Relaxed surfaces of Gd6WO12 (R-3)

Miller indices refer to the conventional cell with roughly a = 9.9 Å, c = 9.5 Å. A slab's termination, or an adsorbate's site, needn't be the most stable one. Unless it was free, the lattice is the bulk crystal's, which may come from another functional.

A (0001) slab (18 Gd, 36 O and 3 W atoms), relaxed in RPBE:
57
Lattice="10.0451 0 0 5.0225 8.6993 0 0 0 23.9331" pbc="T T F"
O 8.413 0.36 7.848
O 1.128 1.233 7.848
O 5.526 7.106 7.848
O 8.808 4.201 8.139
O 12.048 5.527 8.139
O 9.279 7.67 8.139
Gd 10.916 3.647 8.618
Gd 7.745 6.121 8.618
Gd 11.474 7.63 8.618
W 0 0 8.698
Gd 3.431 0.938 9.034
Gd 7.518 2.503 9.034
Gd 4.119 5.259 9.034
O 5.807 1.029 9.316
O 3.01 3.156 9.316
O 6.251 4.514 9.316
O 9.528 1.612 9.936
O 13.93 7.445 9.936
O 6.677 8.342 9.936
O 10.696 4.298 10.888
O 8.419 5.987 10.888
O 11.02 7.114 10.888
O 3.715 1.202 11.284
O 7.147 2.616 11.284
O 4.206 4.881 11.284
Gd 5.863 0.738 11.737
Gd 2.73 3.253 11.737
Gd 6.475 4.709 11.737
W 10.045 5.8 11.967
Gd 9.205 2.162 12.195
Gd 13.615 6.89 12.195
Gd 7.315 8.346 12.195
O 7.921 0.284 12.649
O 1.308 1.697 12.649
O 5.838 6.718 12.649
O 9.07 4.485 13.045
O 11.671 5.613 13.045
O 9.394 7.301 13.045
O 5.54 1.288 13.997
O 3.368 3.257 13.997
O 6.159 4.154 13.997
O 9.261 1.871 14.619
O 13.839 7.085 14.619
O 7.034 8.443 14.619
Gd 7.55 0.397 14.899
Gd 1.591 1.962 14.899
Gd 5.926 6.34 14.899
W 5.023 2.9 15.234
Gd 8.616 3.968 15.315
Gd 12.345 5.478 15.315
Gd 9.174 7.952 15.315
O 10.811 3.929 15.794
O 8.042 6.071 15.794
O 11.282 7.398 15.794
O 3.895 1.667 16.085
O 6.654 2.54 16.085
O 4.518 4.493 16.085

A (0001) slab with H added as an adsorbate (18 Gd, 1 H, 36 O and 3 W atoms, net moment 1 μB), relaxed in RPBE with the first 35 atoms held:
58
Lattice="10.0451 0 0 5.0225 8.6993 0 0 0 23.9331" pbc="T T F"
O 8.413 0.36 6.598
O 1.128 1.233 6.598
O 5.526 7.106 6.598
O 8.808 4.201 6.889
O 12.048 5.527 6.889
O 9.279 7.67 6.889
W 0 0 7.448
Gd 10.916 3.647 7.368
Gd 7.745 6.121 7.368
Gd 11.474 7.63 7.368
Gd 3.431 0.938 7.784
Gd 7.518 2.503 7.784
Gd 4.119 5.259 7.784
O 5.807 1.029 8.066
O 3.01 3.156 8.066
O 6.251 4.514 8.066
O 9.528 1.612 8.686
O 13.93 7.445 8.686
O 6.677 8.342 8.686
O 10.696 4.298 9.638
O 8.419 5.987 9.638
O 11.02 7.114 9.638
O 3.715 1.202 10.034
O 7.147 2.616 10.034
O 4.206 4.881 10.034
Gd 5.863 0.738 10.487
Gd 2.73 3.253 10.487
Gd 6.475 4.709 10.487
W 10.045 5.8 10.717
Gd 9.205 2.162 10.945
Gd 13.615 6.89 10.945
Gd 7.315 8.346 10.945
O 7.921 0.284 11.399
O 1.308 1.697 11.399
O 5.838 6.718 11.399
O 9.049 4.472 11.794
O 11.674 5.616 11.798
O 9.385 7.303 11.802
O 5.538 1.192 12.761
O 3.352 3.329 12.801
O 6.088 4.186 12.777
O 9.277 1.859 13.372
O 13.834 7.076 13.38
O 7.024 8.432 13.362
Gd 5.934 6.379 13.647
Gd 7.6 0.367 13.67
Gd 1.6 1.968 13.665
W 5.054 2.749 13.854
Gd 8.597 3.954 14.064
Gd 12.291 5.486 14.057
Gd 9.161 7.936 14.076
O 10.791 3.925 14.577
O 8.028 6.065 14.573
O 11.276 7.401 14.579
O 3.83 1.626 14.789
O 6.703 2.534 14.783
O 4.472 4.585 15.024
H 4.598 4.407 15.969

A (0001) slab with H added as an adsorbate (18 Gd, 1 H, 36 O and 3 W atoms, net moment 0.9 μB), relaxed in RPBE with the first 35 atoms held:
58
Lattice="10.0451 0 0 5.0225 8.6993 0 0 0 23.9331" pbc="T T F"
O 8.413 0.36 6.598
O 1.128 1.233 6.598
O 5.526 7.106 6.598
O 8.808 4.201 6.889
O 12.048 5.527 6.889
O 9.279 7.67 6.889
W 0 0 7.448
Gd 10.916 3.647 7.368
Gd 7.745 6.121 7.368
Gd 11.474 7.63 7.368
Gd 3.431 0.938 7.784
Gd 7.518 2.503 7.784
Gd 4.119 5.259 7.784
O 5.807 1.029 8.066
O 3.01 3.156 8.066
O 6.251 4.514 8.066
O 9.528 1.612 8.686
O 13.93 7.445 8.686
O 6.677 8.342 8.686
O 10.696 4.298 9.638
O 8.419 5.987 9.638
O 11.02 7.114 9.638
O 3.715 1.202 10.034
O 7.147 2.616 10.034
O 4.206 4.881 10.034
Gd 5.863 0.738 10.487
Gd 2.73 3.253 10.487
Gd 6.475 4.709 10.487
W 10.045 5.8 10.717
Gd 9.205 2.162 10.945
Gd 13.615 6.89 10.945
Gd 7.315 8.346 10.945
O 7.921 0.284 11.399
O 1.308 1.697 11.399
O 5.838 6.718 11.399
O 9.024 4.422 11.815
O 11.737 5.65 11.827
O 9.295 7.415 11.838
O 5.53 1.308 12.762
O 3.362 3.289 12.755
O 6.131 4.074 12.751
H 5.684 8.59 13.336
O 9.292 1.854 13.43
O 13.875 7.151 13.453
O 6.627 8.471 13.584
Gd 7.562 0.423 13.658
Gd 1.633 2.145 13.698
Gd 5.85 6.12 13.715
W 5.02 2.843 13.978
Gd 8.633 3.981 14.021
Gd 12.323 5.558 14.035
Gd 9.185 7.93 14.038
O 7.976 6.088 14.501
O 10.811 3.992 14.572
O 11.228 7.45 14.553
O 3.804 1.62 14.778
O 4.519 4.464 14.838
O 6.616 2.506 14.877

A (0001) slab (24 Gd, 48 O and 4 W atoms), relaxed in r2SCAN:
76
Lattice="9.8951 0 0 4.9475 8.5694 0 0 0 26.9476" pbc="T T F"
O 8.274 0.376 7.814
O 1.136 1.216 7.814
O 5.432 6.977 7.814
O 8.653 4.155 8.123
O 11.865 5.416 8.123
O 9.167 7.567 8.123
W 0 0 8.649
Gd 10.719 3.554 8.594
Gd 7.613 6.078 8.594
Gd 11.352 7.506 8.594
Gd 3.395 0.928 9.004
Gd 7.394 2.476 9.004
Gd 4.054 5.165 9.004
O 5.726 0.999 9.324
O 2.95 3.111 9.324
O 6.167 4.459 9.324
O 9.405 1.6 9.845
O 13.702 7.345 9.845
O 6.578 8.194 9.845
O 10.462 4.176 10.845
O 8.281 5.99 10.845
O 10.942 6.972 10.845
O 3.677 1.192 11.236
O 7.024 2.589 11.236
O 4.141 4.789 11.236
Gd 5.8 0.691 11.657
Gd 2.646 3.201 11.657
Gd 6.397 4.677 11.657
W 9.895 5.713 11.934
Gd 9.095 2.182 12.092
Gd 13.353 6.785 12.092
Gd 7.237 8.171 12.092
O 7.839 0.316 12.541
O 1.301 1.623 12.541
O 5.702 6.631 12.541
O 8.829 4.496 12.957
O 11.482 5.398 12.957
O 9.375 7.245 12.957
O 5.468 1.325 13.991
O 3.361 3.172 13.991
O 6.014 4.073 13.991
O 9.14 1.938 14.407
O 13.541 6.947 14.407
O 7.004 8.254 14.407
Gd 7.605 0.398 14.856
Gd 1.49 1.784 14.856
Gd 5.748 6.387 14.856
W 4.948 2.856 15.014
Gd 8.446 3.892 15.291
Gd 12.197 5.368 15.291
Gd 9.043 7.879 15.291
O 10.702 3.78 15.711
O 7.818 5.98 15.711
O 11.165 7.378 15.711
O 3.9 1.597 16.103
O 6.562 2.579 16.103
O 4.381 4.393 16.103
O 8.264 0.375 17.103
O 1.14 1.225 17.103
O 5.438 6.969 17.103
O 8.676 4.11 17.623
O 11.893 5.458 17.623
O 9.117 7.571 17.623
Gd 10.789 3.404 17.944
Gd 7.449 6.093 17.944
Gd 11.448 7.641 17.944
W 0 0 18.299
Gd 3.49 1.063 18.354
Gd 7.229 2.491 18.354
Gd 4.123 5.015 18.354
O 5.676 1.002 18.824
O 2.978 3.153 18.824
O 6.189 4.414 18.824
O 9.41 1.592 19.134
O 13.706 7.354 19.134
O 6.569 8.193 19.134

A (21-31) slab (24 Gd, 48 O and 4 W atoms), relaxed in r2SCAN:
76
Lattice="6.5271 0 0 -2.9198 13.3821 0 0 0 26.9367" pbc="T T F"
O 3.608 1.933 7.79
O 0.221 0.186 7.937
O 0.386 11.387 8.014
O 0.177 3.747 8.15
O 4.087 9.379 8.423
Gd 1.534 1.947 8.532
O -0.107 8.009 8.533
Gd 1.59 13.339 8.509
Gd 1.641 9.774 8.741
Gd 1.064 5.594 8.921
Gd -1.687 11.838 8.875
Gd 4.686 3.466 8.985
O 5.096 5.92 9.204
O 2.8 7.291 9.196
W 4.689 7.778 9.16
O 2.559 3.971 9.519
O 2.612 11.606 9.609
O 2.442 0.213 9.755
O 5.26 1.531 10.182
O -1.708 8.097 10.929
O 1.305 9.563 10.894
O 1.094 5.725 11.089
O -1.696 11.411 11.172
O 4.992 3.825 11.468
O 0.854 2.417 11.665
Gd 2.267 7.68 11.692
Gd 2.599 3.999 11.787
Gd 2.641 11.307 11.831
Gd 2.071 0.011 11.952
W 5.603 1.974 11.975
Gd -0.889 6.027 12.072
Gd -0.601 9.815 12.251
O 6.106 0.203 12.403
O 3.646 1.746 12.407
O 3.451 6.049 12.653
O 0.609 11.7 12.687
O 0.386 7.799 12.899
O 3.432 9.353 13.03
O 5.73 2.393 13.911
O 2.249 3.948 14.042
O 2.026 0.047 14.254
O -0.815 5.698 14.286
O -1.011 10 14.534
O 3.057 11.544 14.538
Gd 3.236 1.932 14.69
Gd 3.524 5.72 14.867
W 3.56 9.773 14.966
Gd 0.564 11.736 14.989
Gd -0.006 0.44 15.11
Gd 0.368 4.067 15.25
Gd 0.036 7.748 15.153
O 1.781 9.329 15.276
O 4.17 7.922 15.473
O 4.332 0.336 15.769
O 1.542 6.022 15.851
O 1.33 2.183 16.046
O 4.343 3.651 16.011
O 3.903 10.216 16.759
O 0.193 11.534 17.186
O 0.023 0.141 17.332
O 0.076 7.775 17.422
O -0.163 4.454 17.742
O 4.068 5.827 17.743
W 4.474 3.969 17.78
Gd 1.571 6.153 18.019
Gd 4.477 8.28 17.957
Gd 1.402 13.291 18.065
Gd 0.994 1.973 18.199
O 2.742 3.737 18.405
Gd 1.101 9.8 18.408
Gd -1.875 11.79 18.432
O 5.076 2.369 18.52
O 2.458 8 18.79
O 2.249 0.36 18.927
O 2.414 11.561 19.003
O -0.973 9.814 19.152
